Relaxed crystal structures

Bi2Ti4O11 (C2/c), relaxed in r2SCANh:
{"group": "C2/c", "cell": {"a": 14.616, "b": 3.799, "c": 14.962, "beta": 93.01}, "sites": [["Bi", "8f", 0.1789, 0.1654, 0.3199], ["Ti", "8f", 0.0522, 0.2508, 0.6403], ["Ti", "8f", 0.1462, 0.2607, 0.0172], ["O", "4e", 0, 0.7731, 0.25], ["O", "8f", 0.0542, 0.2495, 0.9251], ["O", "8f", 0.0784, 0.2519, 0.1282], ["O", "8f", 0.1373, 0.2469, 0.5346], ["O", "8f", 0.1841, 0.259, 0.7226], ["O", "8f", 0.231, 0.2327, 0.9173]]}

K2Sb4O11 (C2/m), relaxed in r2SCANh:
{"group": "C2/m", "cell": {"a": 19.468, "b": 7.547, "c": 7.168, "beta": 94.79}, "sites": [["K", "4i", 0.013, 0, 0.2622], ["K", "4i", 0.2428, 0, 0.0044], ["Sb", "4i", 0.4245, 0, 0.3845], ["Sb", "4i", 0.4283, 0, 0.903], ["Sb", "8j", 0.1746, 0.2425, 0.4346], ["O", "4g", 0, 0.3288, 0], ["O", "4i", 0.1618, 0, 0.3554], ["O", "4i", 0.3332, 0, 0.4923], ["O", "4i", 0.3826, 0, 0.1347], ["O", "4i", 0.4766, 0, 0.6556], ["O", "8j", 0.0879, 0.2452, 0.5671], ["O", "8j", 0.1295, 0.3044, 0.189], ["O", "8j", 0.2357, 0.2121, 0.667]]}
